Relaxed structures from a DFT study of an adlayer of N(CH3)2 on Si-terminated TaSi2(10-12)

They can include metastable forms and reference structures, such as a clean host or a free molecule. Learned potentials proposed many of the starting structures, and made any amorphous part.

A slab (C12H36N6Si60Ta27), relaxed in rev-vdW-DF2 with the first 45 atoms held:
141
Lattice="14.3049 0 0 -4.6427 10.6756 0 0 0 25" pbc="T T F"
Si 10.787 1.638 6
Si 6.519 2.264 6.038
Si -0.298 5.197 6
Si 9.74 5.822 6.038
Si 2.923 8.755 6
Si -1.344 9.381 6.038
Si 13.721 0.529 6.488
Si 2.636 4.087 6.488
Si 5.857 7.646 6.488
Ta 8.317 0.564 6.88
Si 4.068 1.101 6.86
Ta 11.538 4.123 6.88
Si 7.289 4.66 6.86
Ta 0.454 7.681 6.88
Si 10.509 8.218 6.86
Ta 0.257 3.004 7.31
Ta 3.478 6.563 7.31
Ta 6.698 10.121 7.31
Ta 1.67 0.107 7.74
Ta 4.891 3.665 7.74
Ta 8.112 7.224 7.74
Si 9.069 3.049 7.759
Si -2.015 6.607 7.759
Si 1.205 10.166 7.759
Si 12.182 1.921 8.132
Si 1.098 5.48 8.132
Si 4.319 9.038 8.132
Si 6.761 2.045 8.581
Si 2.493 2.671 8.62
Si 9.981 5.604 8.581
Si 5.714 6.229 8.62
Si -1.103 9.162 8.581
Si 8.935 9.788 8.62
Si 9.695 0.936 9.069
Si -1.389 4.494 9.069
Si 1.831 8.053 9.069
Si 0.042 1.508 9.442
Si 3.263 5.067 9.442
Si 6.483 8.625 9.442
Ta 4.291 0.971 9.461
Ta 7.512 4.53 9.461
Ta 10.733 8.088 9.461
Ta 10.536 3.411 9.891
Ta -0.548 6.97 9.891
Ta 2.672 10.528 9.891
Ta 11.948 0.526 10.291
Si 5.036 3.441 10.287
Ta 0.861 4.085 10.295
Si 8.274 7.018 10.3
Ta 4.081 7.635 10.287
Si -2.815 10.555 10.297
Si 8.185 2.31 10.701
Si 11.401 5.865 10.719
Si 0.31 9.425 10.721
Si 4.9 10.179 11.13
Si 2.681 2.474 11.231
Si 12.769 3.076 11.188
Si 1.694 6.631 11.189
Si 9.142 9.598 11.21
Si 5.893 6.068 11.3
Si 5.656 1.357 11.72
Si 8.927 4.909 11.733
Si -2.175 8.476 11.736
Ta 0.293 1.408 12
Ta 3.519 4.965 11.996
Ta 6.751 8.557 11.966
Si 10.353 1.907 12.188
Si -0.738 5.465 12.202
Si 2.492 9.029 12.196
Ta 6.51 3.809 12.326
Ta 3.293 0.26 12.37
Ta 9.752 7.382 12.352
Si 12.188 0.365 12.894
Ta 7.9 0.865 12.859
Si 1.075 3.889 12.898
Ta 11.167 4.366 12.893
Si 4.301 7.434 12.926
Ta 0.083 7.94 12.883
Si 4.117 2.701 13.168
Si -3.764 9.797 13.164
Si 7.358 6.34 13.282
Si 5.091 9.86 13.514
Si 8.722 3.249 13.562
Si -2.334 6.789 13.574
Si 0.891 10.32 13.593
Si 12.992 2.637 13.835
Si 1.842 6.118 13.827
N 6.675 0.437 14.832
N -1.248 7.563 14.85
N 9.886 3.825 14.87
N 6.983 6.459 14.991
H -2.02 9.548 14.977
H 10.445 1.773 15.129
H 5.717 2.322 15.05
H 13.811 0.16 15.221
H 6.112 4.556 15.158
H 9.368 5.861 15.208
H 7.874 8.356 15.194
H 2.914 9.214 15.189
H 2.304 3.567 15.262
H -0.468 5.645 15.31
N -0.938 2.203 15.504
N 2.267 5.666 15.487
C -1.694 8.732 15.631
C 6.188 1.549 15.668
C 10.183 2.652 15.732
C 6.152 5.514 15.701
C 7.206 7.678 15.745
C 2.624 10.112 15.746
C 9.62 4.961 15.774
H 5.115 5.886 15.795
C -0.829 6.541 15.826
H 6.255 8.219 15.941
C -0.361 0.957 15.966
C 2.633 4.347 15.964
H 3.725 4.229 16.111
H 0.727 1.048 16.169
H 7.039 2.002 16.206
H -1.496 4.092 16.218
H 2.003 7.631 16.156
H -0.846 9.098 16.238
H 3.523 10.536 16.226
H 9.297 2.409 16.348
H -2.528 8.458 16.306
H 5.448 1.186 16.407
H 11.014 2.887 16.405
H 10.531 5.158 16.366
C -0.928 3.213 16.543
H 8.796 4.724 16.472
H -1.679 6.271 16.482
C 2.458 6.692 16.492
H -0.023 6.94 16.456
H 1.893 9.836 16.531
H 6.543 5.328 16.722
H 3.529 6.89 16.704
H 7.666 7.443 16.726
H 0.098 3.541 16.799
H 13.45 0.635 16.904
H 2.148 4.153 16.941
H 12.918 2.824 17.473
H 1.985 6.398 17.45

A slab (C12H36N6Si60Ta27), relaxed in rev-vdW-DF2 with the first 45 atoms held:
141
Lattice="14.3049 0 0 -4.6427 10.6756 0 0 0 25" pbc="T T F"
Si 10.787 1.638 6
Si 6.519 2.264 6.038
Si -0.298 5.197 6
Si 9.74 5.822 6.038
Si 2.923 8.755 6
Si -1.344 9.381 6.038
Si 13.721 0.529 6.488
Si 2.636 4.087 6.488
Si 5.857 7.646 6.488
Ta 8.317 0.564 6.88
Si 4.068 1.101 6.86
Ta 11.538 4.123 6.88
Si 7.289 4.66 6.86
Ta 0.454 7.681 6.88
Si 10.509 8.218 6.86
Ta 0.257 3.004 7.31
Ta 3.478 6.563 7.31
Ta 6.698 10.121 7.31
Ta 1.67 0.107 7.74
Ta 4.891 3.665 7.74
Ta 8.112 7.224 7.74
Si 9.069 3.049 7.759
Si -2.015 6.607 7.759
Si 1.205 10.166 7.759
Si 12.182 1.921 8.132
Si 1.098 5.48 8.132
Si 4.319 9.038 8.132
Si 6.761 2.045 8.581
Si 2.493 2.671 8.62
Si 9.981 5.604 8.581
Si 5.714 6.229 8.62
Si -1.103 9.162 8.581
Si 8.935 9.788 8.62
Si 9.695 0.936 9.069
Si -1.389 4.494 9.069
Si 1.831 8.053 9.069
Si 0.042 1.508 9.442
Si 3.263 5.067 9.442
Si 6.483 8.625 9.442
Ta 4.291 0.971 9.461
Ta 7.512 4.53 9.461
Ta 10.733 8.088 9.461
Ta 10.536 3.411 9.891
Ta -0.548 6.97 9.891
Ta 2.672 10.528 9.891
Ta 11.943 0.516 10.285
Si 5.042 3.438 10.285
Ta 0.862 4.081 10.287
Si 8.273 7.016 10.296
Ta 4.079 7.633 10.289
Si -2.803 10.573 10.299
Si 8.184 2.307 10.705
Si 11.405 5.867 10.703
Si 0.31 9.42 10.719
Si 12.764 3.06 11.134
Si 4.909 10.174 11.121
Si 2.701 2.474 11.221
Si 1.693 6.625 11.186
Si 5.89 6.051 11.281
Si 9.132 9.624 11.288
Si 5.658 1.355 11.729
Si 8.89 4.916 11.735
Si -2.159 8.46 11.745
Ta 0.311 1.43 11.97
Ta 3.523 4.954 11.996
Ta 6.755 8.547 11.976
Si 10.363 1.915 12.184
Si -0.737 5.466 12.178
Si 2.49 9.028 12.181
Ta 6.514 3.796 12.326
Ta 9.744 7.369 12.34
Ta 3.311 0.252 12.357
Si 12.202 0.33 12.916
Ta 7.909 0.857 12.868
Si 1.097 3.909 12.878
Ta 11.127 4.408 12.871
Si 4.289 7.42 12.923
Ta 0.095 7.909 12.893
Si 4.106 2.683 13.184
Si 7.277 6.339 13.305
Si -3.731 9.882 13.312
Si 12.971 2.743 13.524
Si 5.056 9.819 13.5
Si 8.735 3.219 13.579
Si -2.353 6.806 13.582
Si 0.896 10.309 13.586
Si 1.876 6.118 13.835
N 6.677 0.407 14.838
N 9.932 3.886 14.841
N -1.162 7.379 14.873
N 6.751 6.329 14.989
N -4.035 10.086 15.032
H 1.568 1.283 15.104
H 10.626 1.88 15.102
H 5.681 2.267 15.081
H 6.459 4.257 15.134
H -0.616 5.325 15.138
H 2.385 3.551 15.195
H 9.186 5.85 15.173
H 6.979 8.404 15.224
H 2.925 9.187 15.172
H -1.7 9.408 15.211
H 9.294 8.252 15.312
N 2.288 5.64 15.491
H 5.035 5.229 15.585
C 6.141 5.185 15.634
C 0.936 0.639 15.732
C 6.191 1.509 15.686
C 10.437 2.784 15.696
C 9.589 5.006 15.739
C -0.83 6.22 15.737
C 6.542 7.544 15.748
C 2.633 10.078 15.74
C -1.392 8.524 15.774
H 5.46 7.755 15.887
C 9.5 9.186 15.856
H 0.021 1.209 16.001
C 2.378 4.291 16.009
H 8.534 9.644 16.147
H 7.048 1.981 16.199
H 11.378 3.099 16.177
H 2.162 7.617 16.176
H 3.533 10.501 16.219
H 10.501 5.335 16.264
H -0.45 8.749 16.302
H 5.48 1.13 16.444
H -1.68 6.002 16.411
H 0.045 6.46 16.353
H 9.694 2.543 16.48
H 8.845 4.688 16.493
C 2.475 6.629 16.532
H -2.164 8.279 16.527
H 1.908 9.794 16.526
H 3.306 4.148 16.598
H 1.48 0.416 16.672
H 1.522 4.061 16.679
H 6.444 5.126 16.699
H 7.002 7.464 16.754
H 10.039 8.939 16.794
H 3.534 6.694 16.855
H 1.877 6.383 17.433

A slab (C12H36N6Si60Ta27), relaxed in rev-vdW-DF2 with the first 45 atoms held:
141
Lattice="14.3049 0 0 -4.6427 10.6756 0 0 0 25" pbc="T T F"
Si 10.787 1.638 6
Si 6.519 2.264 6.038
Si -0.298 5.197 6
Si 9.74 5.822 6.038
Si 2.923 8.755 6
Si -1.344 9.381 6.038
Si 13.721 0.529 6.488
Si 2.636 4.087 6.488
Si 5.857 7.646 6.488
Ta 8.317 0.564 6.88
Si 4.068 1.101 6.86
Ta 11.538 4.123 6.88
Si 7.289 4.66 6.86
Ta 0.454 7.681 6.88
Si 10.509 8.218 6.86
Ta 0.257 3.004 7.31
Ta 3.478 6.563 7.31
Ta 6.698 10.121 7.31
Ta 1.67 0.107 7.74
Ta 4.891 3.665 7.74
Ta 8.112 7.224 7.74
Si 9.069 3.049 7.759
Si -2.015 6.607 7.759
Si 1.205 10.166 7.759
Si 12.182 1.921 8.132
Si 1.098 5.48 8.132
Si 4.319 9.038 8.132
Si 6.761 2.045 8.581
Si 2.493 2.671 8.62
Si 9.981 5.604 8.581
Si 5.714 6.229 8.62
Si -1.103 9.162 8.581
Si 8.935 9.788 8.62
Si 9.695 0.936 9.069
Si -1.389 4.494 9.069
Si 1.831 8.053 9.069
Si 0.042 1.508 9.442
Si 3.263 5.067 9.442
Si 6.483 8.625 9.442
Ta 4.291 0.971 9.461
Ta 7.512 4.53 9.461
Ta 10.733 8.088 9.461
Ta 10.536 3.411 9.891
Ta -0.548 6.97 9.891
Ta 2.672 10.528 9.891
Ta 11.946 0.522 10.283
Si 5.036 3.44 10.29
Ta 0.862 4.084 10.298
Si 8.274 7.018 10.298
Ta 4.08 7.633 10.288
Si -2.817 10.558 10.3
Si 8.185 2.309 10.703
Si 11.4 5.868 10.714
Si 0.307 9.425 10.724
Si 4.898 10.173 11.128
Si 2.685 2.476 11.235
Si 12.774 3.073 11.184
Si 1.692 6.632 11.19
Si 9.149 9.6 11.212
Si 5.892 6.066 11.3
Si 5.658 1.356 11.723
Si 8.925 4.908 11.737
Si -2.185 8.489 11.744
Ta 0.299 1.402 11.998
Ta 3.52 4.967 11.998
Ta 6.751 8.557 11.965
Si 10.343 1.914 12.177
Si -0.741 5.464 12.195
Si 2.489 9.03 12.2
Ta 6.513 3.808 12.332
Ta 9.746 7.382 12.349
Ta 3.294 0.262 12.376
Si 12.179 0.364 12.869
Ta 7.905 0.865 12.863
Si 1.064 3.885 12.908
Ta 11.167 4.367 12.88
Si 4.3 7.437 12.927
Ta 0.078 7.938 12.887
Si 4.12 2.701 13.172
Si -3.789 9.804 13.198
Si 7.36 6.338 13.281
Si 5.102 9.865 13.514
Si 8.732 3.246 13.583
Si -2.343 6.792 13.555
Si 0.893 10.321 13.602
Si 12.965 2.579 13.811
Si 1.838 6.124 13.827
N 6.685 0.442 14.834
N 9.926 3.851 14.862
N -1.266 7.522 14.857
H 5.745 2.338 15.049
N 7.008 6.484 14.992
H -1.991 9.519 15.027
H 10.498 1.808 15.135
H 12.99 0.002 15.228
H 5.995 4.653 15.159
H -0.595 5.556 15.238
H 9.373 5.878 15.19
H 7.993 8.334 15.171
H 2.92 9.218 15.198
H 2.448 3.614 15.284
N -0.866 2.051 15.438
N 2.26 5.706 15.494
C 6.213 1.563 15.668
C 10.314 2.713 15.729
C 6.167 5.575 15.734
C 7.305 7.691 15.739
C -1.69 8.679 15.664
C 9.653 4.99 15.76
C -0.893 6.448 15.798
C 2.638 10.121 15.75
H 0.003 3.903 15.918
H 5.18 6.032 15.938
C 13.248 0.737 16.007
C 2.72 4.419 15.981
H 6.383 8.276 15.953
H 3.816 4.381 16.127
H 1.875 7.656 16.148
H 7.073 2.011 16.195
H 3.541 10.547 16.219
H 11.226 2.971 16.285
H 10.569 5.208 16.333
H -2.537 8.41 16.324
H -0.841 9.009 16.288
H 5.476 1.21 16.414
C -0.351 2.991 16.411
H -1.751 6.191 16.448
H -0.061 6.774 16.434
H -0.132 0.389 16.507
H 9.503 2.5 16.453
H 8.846 4.74 16.474
C 2.403 6.755 16.484
H 1.913 9.854 16.543
H 6.622 5.309 16.711
H 3.463 7.031 16.665
H 7.775 7.438 16.711
H 12.432 0.725 16.762
H 0.507 2.546 16.948
H 2.249 4.198 16.958
H -1.104 3.276 17.18
H 1.976 6.439 17.456

A slab (C14H42N7Si60Ta27), relaxed in rev-vdW-DF2 with the first 45 atoms held:
150
Lattice="14.3049 0 0 -4.6427 10.6756 0 0 0 25" pbc="T T F"
Si 10.787 1.638 6
Si 6.519 2.264 6.038
Si -0.298 5.197 6
Si 9.74 5.822 6.038
Si 2.923 8.755 6
Si -1.344 9.381 6.038
Si 13.721 0.529 6.488
Si 2.636 4.087 6.488
Si 5.857 7.646 6.488
Ta 8.317 0.564 6.88
Si 4.068 1.101 6.86
Ta 11.538 4.123 6.88
Si 7.289 4.66 6.86
Ta 0.454 7.681 6.88
Si 10.509 8.218 6.86
Ta 0.257 3.004 7.31
Ta 3.478 6.563 7.31
Ta 6.698 10.121 7.31
Ta 1.67 0.107 7.74
Ta 4.891 3.665 7.74
Ta 8.112 7.224 7.74
Si 9.069 3.049 7.759
Si -2.015 6.607 7.759
Si 1.205 10.166 7.759
Si 12.182 1.921 8.132
Si 1.098 5.48 8.132
Si 4.319 9.038 8.132
Si 6.761 2.045 8.581
Si 2.493 2.671 8.62
Si 9.981 5.604 8.581
Si 5.714 6.229 8.62
Si -1.103 9.162 8.581
Si 8.935 9.788 8.62
Si 9.695 0.936 9.069
Si -1.389 4.494 9.069
Si 1.831 8.053 9.069
Si 0.042 1.508 9.442
Si 3.263 5.067 9.442
Si 6.483 8.625 9.442
Ta 4.291 0.971 9.461
Ta 7.512 4.53 9.461
Ta 10.733 8.088 9.461
Ta 10.536 3.411 9.891
Ta -0.548 6.97 9.891
Ta 2.672 10.528 9.891
Ta 11.946 0.525 10.282
Si 5.034 3.438 10.278
Ta 0.858 4.072 10.299
Si 8.273 7.026 10.294
Ta 4.078 7.632 10.284
Si -2.815 10.582 10.309
Si 8.185 2.311 10.699
Si 11.405 5.869 10.709
Si 0.314 9.421 10.714
Si 4.904 10.172 11.115
Si 2.694 2.479 11.233
Si 12.766 3.073 11.184
Si 1.695 6.615 11.183
Si 5.893 6.064 11.271
Si 9.138 9.626 11.294
Si 5.663 1.364 11.718
Si 8.917 4.92 11.718
Si -2.154 8.472 11.746
Ta 0.301 1.424 11.99
Ta 3.535 4.958 11.991
Ta 6.755 8.556 11.966
Si 10.347 1.916 12.192
Si -0.75 5.449 12.166
Si 2.501 9.026 12.183
Ta 6.502 3.811 12.312
Ta 9.748 7.375 12.333
Ta 3.322 0.258 12.353
Si 12.189 0.336 12.873
Ta 7.91 0.868 12.859
Si 1.056 3.881 12.914
Ta 11.149 4.384 12.863
Si 4.296 7.424 12.919
Ta 0.109 7.895 12.878
Si 4.114 2.693 13.177
Si 7.291 6.352 13.282
Si -3.681 9.869 13.325
Si 8.703 3.28 13.54
Si 5.068 9.842 13.493
Si -2.331 6.806 13.566
Si 0.911 10.311 13.566
Si 12.846 2.534 13.837
Si 1.873 6.075 13.829
N 6.678 0.421 14.829
N 9.837 3.961 14.827
N -1.093 7.364 14.842
H -0.732 5.292 15.044
N 6.794 6.399 14.972
H 5.673 2.278 15.061
H 9.289 5.999 15.055
N -3.803 9.888 15.083
H 1.857 1.048 15.225
H 10.32 1.925 15.196
H 6.405 4.344 15.151
H 9.326 8.161 15.194
H 7.151 8.459 15.188
H 2.938 9.207 15.175
H -1.424 9.414 15.206
H 2.365 3.542 15.259
H 12.45 0.063 15.425
N 13.109 2.057 15.542
N 2.326 5.64 15.491
C 6.132 5.297 15.633
H 5.033 5.397 15.573
C 6.175 1.519 15.672
C 9.563 5.139 15.668
C -0.818 6.18 15.678
C 6.655 7.633 15.715
C -1.12 8.519 15.746
C 2.649 10.104 15.735
C 10.143 2.854 15.753
H 5.587 7.917 15.841
C 1.442 0.27 15.883
C 9.896 8.824 15.861
H -0.058 3.753 16.013
C 2.587 4.313 16.011
H 2.116 7.62 16.136
H -0.103 8.677 16.144
C 12.546 0.876 16.161
H 7.022 1.992 16.2
H 10.48 5.387 16.23
H 0.113 6.317 16.241
H 3.553 10.536 16.2
H 11.029 3.11 16.346
H 3.641 4.179 16.326
H 5.454 1.137 16.42
H 9.29 2.691 16.442
H 8.754 4.93 16.391
H -1.648 6.025 16.393
H 10.639 8.2 16.394
C -0.691 3.01 16.51
C 2.515 6.665 16.497
H 1.936 9.826 16.535
H -2.382 10.566 16.524
H 0.707 0.734 16.551
H 11.546 1.04 16.611
H -1.79 8.337 16.605
H 9.209 9.227 16.624
H 6.422 5.244 16.702
H 7.098 7.532 16.727
H 3.584 6.813 16.754
H 1.958 4.117 16.903
H 13.195 0.526 16.983
H -1.486 3.55 17.07
H -0.067 2.496 17.265
H 1.988 6.404 17.438

A slab (C14H42N7Si60Ta27), relaxed in rev-vdW-DF2 with the first 45 atoms held:
150
Lattice="14.3049 0 0 -4.6427 10.6756 0 0 0 25" pbc="T T F"
Si 10.787 1.638 6
Si 6.519 2.264 6.038
Si -0.298 5.197 6
Si 9.74 5.822 6.038
Si 2.923 8.755 6
Si -1.344 9.381 6.038
Si 13.721 0.529 6.488
Si 2.636 4.087 6.488
Si 5.857 7.646 6.488
Ta 8.317 0.564 6.88
Si 4.068 1.101 6.86
Ta 11.538 4.123 6.88
Si 7.289 4.66 6.86
Ta 0.454 7.681 6.88
Si 10.509 8.218 6.86
Ta 0.257 3.004 7.31
Ta 3.478 6.563 7.31
Ta 6.698 10.121 7.31
Ta 1.67 0.107 7.74
Ta 4.891 3.665 7.74
Ta 8.112 7.224 7.74
Si 9.069 3.049 7.759
Si -2.015 6.607 7.759
Si 1.205 10.166 7.759
Si 12.182 1.921 8.132
Si 1.098 5.48 8.132
Si 4.319 9.038 8.132
Si 6.761 2.045 8.581
Si 2.493 2.671 8.62
Si 9.981 5.604 8.581
Si 5.714 6.229 8.62
Si -1.103 9.162 8.581
Si 8.935 9.788 8.62
Si 9.695 0.936 9.069
Si -1.389 4.494 9.069
Si 1.831 8.053 9.069
Si 0.042 1.508 9.442
Si 3.263 5.067 9.442
Si 6.483 8.625 9.442
Ta 4.291 0.971 9.461
Ta 7.512 4.53 9.461
Ta 10.733 8.088 9.461
Ta 10.536 3.411 9.891
Ta -0.548 6.97 9.891
Ta 2.672 10.528 9.891
Ta 11.952 0.525 10.289
Si 5.037 3.436 10.292
Ta 0.864 4.078 10.275
Si 8.257 6.999 10.289
Ta 4.088 7.642 10.282
Si -2.82 10.588 10.316
Si 8.176 2.312 10.699
Si 11.403 5.858 10.714
Si 0.313 9.421 10.715
Si 2.689 2.475 11.221
Si 12.762 3.079 11.186
Si 5.901 6.027 11.219
Si 1.691 6.641 11.181
Si 4.925 10.197 11.166
Si 9.103 9.607 11.314
Si 5.663 1.359 11.742
Si 8.886 4.909 11.734
Si -2.178 8.47 11.758
Ta 0.283 1.438 11.99
Ta 3.511 4.966 12.002
Ta 6.733 8.511 11.99
Si 10.355 1.909 12.185
Si -0.732 5.475 12.181
Si 2.486 9.03 12.18
Ta 9.732 7.332 12.327
Ta 3.307 0.257 12.375
Ta 6.499 3.808 12.352
Ta 7.936 0.829 12.839
Si 12.216 0.462 12.925
Si 1.146 4.041 12.851
Ta 11.161 4.386 12.892
Si 4.356 7.575 12.872
Ta 0.098 7.937 12.89
Si 4.079 2.681 13.186
Si 7.297 6.243 13.179
Si -3.744 9.898 13.267
Si 8.737 3.203 13.515
Si -2.318 6.78 13.554
Si 0.918 10.331 13.58
Si 5.377 10.015 13.798
Si -0.946 3.151 13.888
Si 2.21 6.542 13.874
H 9.611 7.596 14.744
N 6.693 0.414 14.835
N -1.174 7.486 14.835
N 9.778 3.851 14.873
H 4.577 5.215 14.889
N 10.106 9.625 14.935
H 5.825 2.349 15.026
H 1.728 2.696 15.092
H 8.836 5.732 15.135
H -1.711 9.528 15.106
H 10.713 1.978 15.171
H -0.493 5.495 15.194
H 2.872 9.166 15.209
H 8.243 8.612 15.265
H 4.848 7.691 15.438
C 9.336 8.482 15.361
N 5.888 9.515 15.44
N -0.309 3.101 15.545
N 2.82 6.209 15.51
H 1.462 0.626 15.631
C 6.214 1.541 15.656
C 10.1 2.689 15.732
C 9.268 4.926 15.738
C -0.866 6.364 15.748
C -1.447 8.65 15.698
H 11.876 0.43 15.766
C 3.929 5.305 15.774
C 2.609 10.081 15.756
C 1.1 3.089 15.905
C -3.992 10.635 15.949
H 3.596 4.282 16.039
H -0.243 0.581 16.135
H 9.178 2.179 16.067
H 1.44 4.115 16.139
C 5.44 8.32 16.114
H 3.518 10.481 16.235
H 5.417 1.209 16.349
H 7.053 1.942 16.251
H 10.093 5.336 16.347
H -1.777 6.077 16.304
H -0.529 8.88 16.268
C 6.624 10.386 16.333
H 12.238 3.84 16.411
H 8.478 4.545 16.414
H 9.582 8.209 16.408
H -2.257 8.424 16.416
H -0.115 6.678 16.479
H 1.567 7.574 16.494
H 6.304 7.722 16.475
H 1.872 9.833 16.543
H 10.639 3.013 16.628
H 4.541 5.686 16.612
C -1.122 3.381 16.712
C 2.276 6.773 16.728
H 1.274 2.464 16.801
H -3.694 10.162 16.906
H 10.607 0.278 17.025
H 4.811 8.555 16.999
H 7.312 9.79 16.963
H 12.969 2.469 17.308
H 3.086 7.208 17.343
H -0.603 4.093 17.381
H 1.766 6.016 17.36

A slab (C14H42N7Si60Ta27), relaxed in rev-vdW-DF2 with the first 45 atoms held:
150
Lattice="14.3049 0 0 -4.6427 10.6756 0 0 0 25" pbc="T T F"
Si 10.787 1.638 6
Si 6.519 2.264 6.038
Si -0.298 5.197 6
Si 9.74 5.822 6.038
Si 2.923 8.755 6
Si -1.344 9.381 6.038
Si 13.721 0.529 6.488
Si 2.636 4.087 6.488
Si 5.857 7.646 6.488
Ta 8.317 0.564 6.88
Si 4.068 1.101 6.86
Ta 11.538 4.123 6.88
Si 7.289 4.66 6.86
Ta 0.454 7.681 6.88
Si 10.509 8.218 6.86
Ta 0.257 3.004 7.31
Ta 3.478 6.563 7.31
Ta 6.698 10.121 7.31
Ta 1.67 0.107 7.74
Ta 4.891 3.665 7.74
Ta 8.112 7.224 7.74
Si 9.069 3.049 7.759
Si -2.015 6.607 7.759
Si 1.205 10.166 7.759
Si 12.182 1.921 8.132
Si 1.098 5.48 8.132
Si 4.319 9.038 8.132
Si 6.761 2.045 8.581
Si 2.493 2.671 8.62
Si 9.981 5.604 8.581
Si 5.714 6.229 8.62
Si -1.103 9.162 8.581
Si 8.935 9.788 8.62
Si 9.695 0.936 9.069
Si -1.389 4.494 9.069
Si 1.831 8.053 9.069
Si 0.042 1.508 9.442
Si 3.263 5.067 9.442
Si 6.483 8.625 9.442
Ta 4.291 0.971 9.461
Ta 7.512 4.53 9.461
Ta 10.733 8.088 9.461
Ta 10.536 3.411 9.891
Ta -0.548 6.97 9.891
Ta 2.672 10.528 9.891
Ta 11.946 0.52 10.301
Si 5.033 3.44 10.285
Ta 0.86 4.087 10.29
Si 8.264 7.025 10.298
Ta 4.088 7.649 10.3
Si -2.819 10.555 10.293
Si 8.186 2.31 10.697
Si 11.406 5.863 10.713
Si 0.317 9.424 10.72
Si 2.672 2.478 11.217
Si 12.769 3.074 11.182
Si 1.694 6.642 11.195
Si 9.134 9.598 11.207
Si 4.903 10.191 11.177
Si 5.886 6.066 11.316
Si 5.668 1.354 11.712
Si 8.93 4.903 11.728
Si -2.167 8.481 11.723
Ta 0.29 1.406 12.001
Ta 3.514 4.971 12.001
Ta 6.749 8.549 11.976
Si 10.335 1.905 12.173
Si -0.729 5.47 12.207
Si 2.485 9.026 12.213
Ta 6.51 3.803 12.314
Ta 9.761 7.38 12.333
Ta 3.282 0.266 12.359
Ta 7.92 0.85 12.837
Si 12.155 0.395 12.917
Si 1.08 3.919 12.888
Ta 11.174 4.361 12.888
Si 4.346 7.52 12.931
Ta 0.082 7.949 12.888
Si 4.113 2.701 13.137
Si -3.776 9.793 13.148
Si 7.418 6.304 13.254
Si 8.732 3.239 13.552
Si -2.334 6.794 13.56
Si 0.876 10.353 13.568
Si 13.078 2.727 13.838
Si 5.259 9.926 13.826
Si 1.898 6.172 13.86
N 6.614 0.489 14.812
N 9.933 3.799 14.847
N -1.267 7.595 14.836
H -2.045 9.58 14.947
H 10.345 1.73 15.007
H 5.721 2.412 14.966
N 7.274 6.306 14.992
H 2.465 3.561 15.144
H -0.025 0.397 15.242
H 6.227 4.503 15.156
H 2.794 9.268 15.23
H -0.466 5.691 15.321
H 9.641 5.845 15.258
H 8.896 7.631 15.301
N -0.804 2.338 15.515
N 2.273 5.636 15.514
N 5.665 9.56 15.541
C 6.138 1.63 15.61
C -1.725 8.765 15.607
C 10.201 2.595 15.658
C 6.373 5.439 15.722
H 4.478 7.836 15.651
H 11.766 0.396 15.794
C 9.771 4.91 15.793
C -0.848 6.586 15.823
C 7.927 7.367 15.756
H 7.339 8.289 15.765
C 2.501 10.18 15.764
C 0.064 1.25 15.929
C 2.69 4.306 15.919
H 5.37 5.876 15.874
H 1.134 1.546 15.954
H 3.776 4.255 16.136
H 6.987 2.059 16.172
H -1.632 4.12 16.243
H -0.884 9.137 16.221
H 5.358 1.309 16.327
H 9.341 2.393 16.326
H 11.094 2.738 16.274
H 2.044 7.56 16.343
H -2.564 8.493 16.276
C 5.001 8.537 16.317
H 3.38 10.608 16.267
H 10.688 4.981 16.404
C 6.471 10.42 16.39
H 8.92 4.734 16.474
H -1.7 6.311 16.473
H -0.059 7.007 16.458
H 1.738 9.924 16.526
C -0.942 3.332 16.562
C 2.325 6.543 16.645
H 6.787 5.181 16.716
H 0.024 3.809 16.818
H 2.156 4.006 16.842
H 8.116 7.025 16.789
H -0.22 0.908 16.942
H 5.731 7.963 16.916
H 4.266 8.948 17.037
H 7.117 9.807 17.049
H 10.495 0.379 17.059
H 3.338 6.577 17.089
H 12.969 2.871 17.491
H 1.64 6.211 17.453
